Relaxed structures: Fm-3m Pt(111) on P63mc Ru7B3(0001)

7 cells of Pt(111) on 1 of Ru7B3(0001), with [3-1-2] along [11-20]; the film is strained by +1.2% and +1.2% in the plane and −1.5% along its normal. The learned potential PET-MAD placed the film on the substrate, for up to three pairs of terminations. DFT then relaxed up to 6 Å on each side of the interface, with the rest of the substrate held and the rest of the film rigid, and the same atoms of each slab alone.

The interface (B15Pt42Ru35), relaxed in r2SCAN+rVV10:
92
Lattice="7.4536 0 0 -3.7268 6.455 0 0 0 38.4" pbc="T T F"
B 2.046 1.179 7.48
B 5.413 1.178 7.481
B 3.731 4.094 7.482
Ru 0.003 1.609 7.704
Ru -2.332 5.648 7.705
Ru 2.337 5.647 7.706
Ru 3.727 0.47 8.333
Ru 2.274 2.991 8.333
Ru 5.185 2.991 8.33
Ru 0.003 4.304 8.401
B 0.001 2.462 9.57
B -1.594 5.22 9.571
B 1.595 5.223 9.571
Ru 1.399 0.806 9.863
Ru 6.054 0.808 9.862
Ru 3.728 4.838 9.864
Ru 3.724 2.15 10.666
Ru -1.411 3.486 10.762
Ru 1.411 3.488 10.762
Ru -0.001 5.93 10.762
B 2.124 1.225 11.839
B 5.33 1.225 11.838
B 3.726 4.003 11.839
Ru 0 1.571 12.268
Ru -2.366 5.67 12.268
Ru 2.366 5.67 12.268
Ru -0.003 4.304 13.018
Ru 3.724 0.569 13.104
Ru 2.358 2.946 13.104
Ru 5.098 2.937 13.104
B 0.015 2.444 14.174
B -1.62 5.218 14.175
B 1.599 5.248 14.173
Ru 1.368 0.778 14.639
Ru 6.091 0.798 14.639
Ru 3.715 4.881 14.639
Ru -1.37 3.514 15.436
Ru 1.367 3.515 15.436
Ru -0.003 5.884 15.438
Ru 3.725 2.153 15.465
B 2.171 1.148 16.605
B 5.372 1.306 16.61
B 3.636 4 16.607
Ru 0.02 1.565 16.902
Ru -2.383 5.655 16.906
Ru 2.359 5.691 16.904
Ru 0 4.307 17.553
Ru 3.848 0.486 17.758
Ru 2.224 2.876 17.754
Ru 5.105 3.091 17.756
Pt 0 0.001 19.19
Pt 0.412 2.756 19.698
Pt -1.547 4.716 19.698
Pt 1.133 5.432 19.7
Pt 2.496 1.082 19.841
Pt 5.265 1.623 19.842
Pt 3.413 3.752 19.841
Pt 5.888 0.229 22.006
Pt 0.985 1.235 22.008
Pt -1.095 3.08 21.985
Pt 1.607 3.959 21.984
Pt 4.307 4.978 22.01
Pt -0.509 5.861 21.982
Pt 3.73 2.149 22.078
Pt -0.551 1.533 24.241
Pt 0.003 4.3 24.226
Pt 2.675 5.201 24.241
Pt -2.114 6.16 24.241
Pt 4.269 0.597 24.258
Pt 2.12 2.455 24.257
Pt 4.803 3.387 24.258
Pt 2.669 0.918 26.459
Pt 5.331 1.84 26.459
Pt 0.539 2.763 26.459
Pt 3.201 3.685 26.459
Pt -1.591 4.607 26.459
Pt 1.071 5.529 26.459
Pt -3.72 6.451 26.459
Pt 5.863 0.304 28.672
Pt 1.071 1.226 28.672
Pt 3.733 2.149 28.672
Pt -1.058 3.071 28.672
Pt 1.604 3.993 28.672
Pt 4.266 4.915 28.672
Pt -0.526 5.837 28.672
Pt 4.262 0.613 30.925
Pt -0.529 1.535 30.925
Pt 2.133 2.457 30.925
Pt 4.795 3.379 30.925
Pt 0.003 4.301 30.925
Pt 2.665 5.224 30.925
Pt -2.126 6.146 30.925

The strained slab of Fm-3m Pt(111) alone (Pt42), relaxed in r2SCAN+rVV10:
42
Lattice="7.4536 0 0 -3.7268 6.455 0 0 0 25.6" pbc="T T F"
Pt 2.664 0.918 7.227
Pt 5.326 1.841 7.227
Pt 0.535 2.763 7.227
Pt 3.197 3.685 7.227
Pt -1.595 4.607 7.227
Pt 1.067 5.529 7.227
Pt -3.724 6.451 7.227
Pt 5.86 0.3 9.481
Pt 1.068 1.222 9.481
Pt 3.73 2.145 9.481
Pt -1.062 3.067 9.481
Pt 1.6 3.989 9.481
Pt 4.262 4.911 9.481
Pt -0.529 5.833 9.481
Pt 4.262 0.607 11.694
Pt -0.529 1.529 11.694
Pt 2.133 2.451 11.694
Pt 4.795 3.373 11.694
Pt 0.003 4.295 11.694
Pt 2.665 5.217 11.694
Pt -2.127 6.14 11.694
Pt 2.667 0.914 13.906
Pt 5.329 1.836 13.906
Pt 0.537 2.758 13.906
Pt 3.199 3.68 13.906
Pt -1.592 4.603 13.906
Pt 1.07 5.525 13.906
Pt -3.722 6.447 13.906
Pt 5.861 0.3 16.12
Pt 1.069 1.222 16.12
Pt 3.731 2.144 16.12
Pt -1.06 3.067 16.12
Pt 1.602 3.989 16.12
Pt 4.264 4.911 16.12
Pt -0.528 5.833 16.12
Pt 4.261 0.609 18.373
Pt -0.531 1.531 18.373
Pt 2.131 2.453 18.373
Pt 4.793 3.375 18.373
Pt 0.001 4.297 18.373
Pt 2.663 5.219 18.373
Pt -2.128 6.142 18.373

The interface (B15Pt42Ru35), relaxed in r2SCAN+rVV10:
92
Lattice="7.4536 0 0 -3.7268 6.455 0 0 0 38.4" pbc="T T F"
Ru 3.722 2.145 7.477
Ru -1.298 3.55 7.549
Ru 1.302 3.549 7.55
Ru 0.004 5.793 7.55
B 2.018 1.162 8.13
B 5.436 1.162 8.123
B 3.728 4.12 8.126
Ru 0 1.593 8.803
Ru -2.344 5.653 8.803
Ru 2.346 5.654 8.805
Ru 3.727 0.63 9.69
Ru 2.413 2.906 9.691
Ru 5.037 2.905 9.689
Ru -0.006 4.303 9.708
B 0.001 2.413 10.755
B -1.639 5.246 10.761
B 1.634 5.247 10.756
Ru 1.386 0.799 11.175
Ru 6.066 0.799 11.175
Ru 3.726 4.852 11.176
Ru 3.725 2.151 12.004
Ru -1.373 3.508 12.015
Ru 1.368 3.511 12.016
Ru -0.002 5.885 12.018
B 5.304 1.2 13.141
B 2.115 1.259 13.143
B 3.763 3.992 13.144
Ru -0.021 1.602 13.476
Ru 2.349 5.633 13.477
Ru -2.322 5.668 13.476
Ru 0 4.306 14.342
Ru 3.717 0.487 14.389
Ru 2.29 2.993 14.388
Ru 5.177 2.972 14.39
B -0.127 2.468 15.494
B 1.656 5.109 15.494
B -1.525 5.332 15.5
Ru 6.007 0.717 15.681
Ru 1.345 0.896 15.679
Ru 3.831 4.839 15.678
Ru 3.727 2.151 16.668
Ru 1.345 3.381 16.824
Ru -1.471 3.599 16.828
Ru 0.133 5.926 16.824
Ru -0.214 1.538 17.799
Ru 2.506 5.496 17.799
Ru -2.279 5.873 17.797
B 5.102 1.016 17.883
B 2.058 1.532 17.882
B 4.029 3.909 17.885
Pt 3.737 2.153 19.428
Pt -1.155 3.304 19.528
Pt 1.457 3.796 19.526
Pt -0.274 5.812 19.523
Pt 5.929 0.567 19.87
Pt 1.269 1.044 19.868
Pt 4.011 4.846 19.869
Pt 0.508 2.756 21.917
Pt -1.584 4.649 21.919
Pt 1.097 5.517 21.921
Pt 2.744 0.906 22.025
Pt 5.31 1.927 22.022
Pt 3.144 3.642 22.026
Pt 0.006 0.003 22.098
Pt 4.29 0.613 24.243
Pt 2.112 2.443 24.242
Pt 4.788 3.413 24.242
Pt 0.004 4.306 24.197
Pt -0.53 1.568 24.252
Pt 2.642 5.217 24.254
Pt -2.102 6.138 24.252
Pt 5.857 0.309 26.457
Pt 1.066 1.231 26.457
Pt 3.728 2.154 26.457
Pt -1.064 3.076 26.457
Pt 1.598 3.998 26.457
Pt 4.26 4.92 26.457
Pt -0.531 5.842 26.457
Pt 0.002 0.003 28.67
Pt 2.664 0.925 28.67
Pt 5.326 1.847 28.67
Pt 0.534 2.769 28.67
Pt 3.196 3.691 28.67
Pt -1.596 4.613 28.67
Pt 1.066 5.535 28.67
Pt 4.26 0.621 30.923
Pt -0.531 1.543 30.923
Pt 2.131 2.465 30.923
Pt 4.793 3.387 30.923
Pt 0.001 4.309 30.923
Pt 2.663 5.231 30.923
Pt -2.129 6.154 30.923
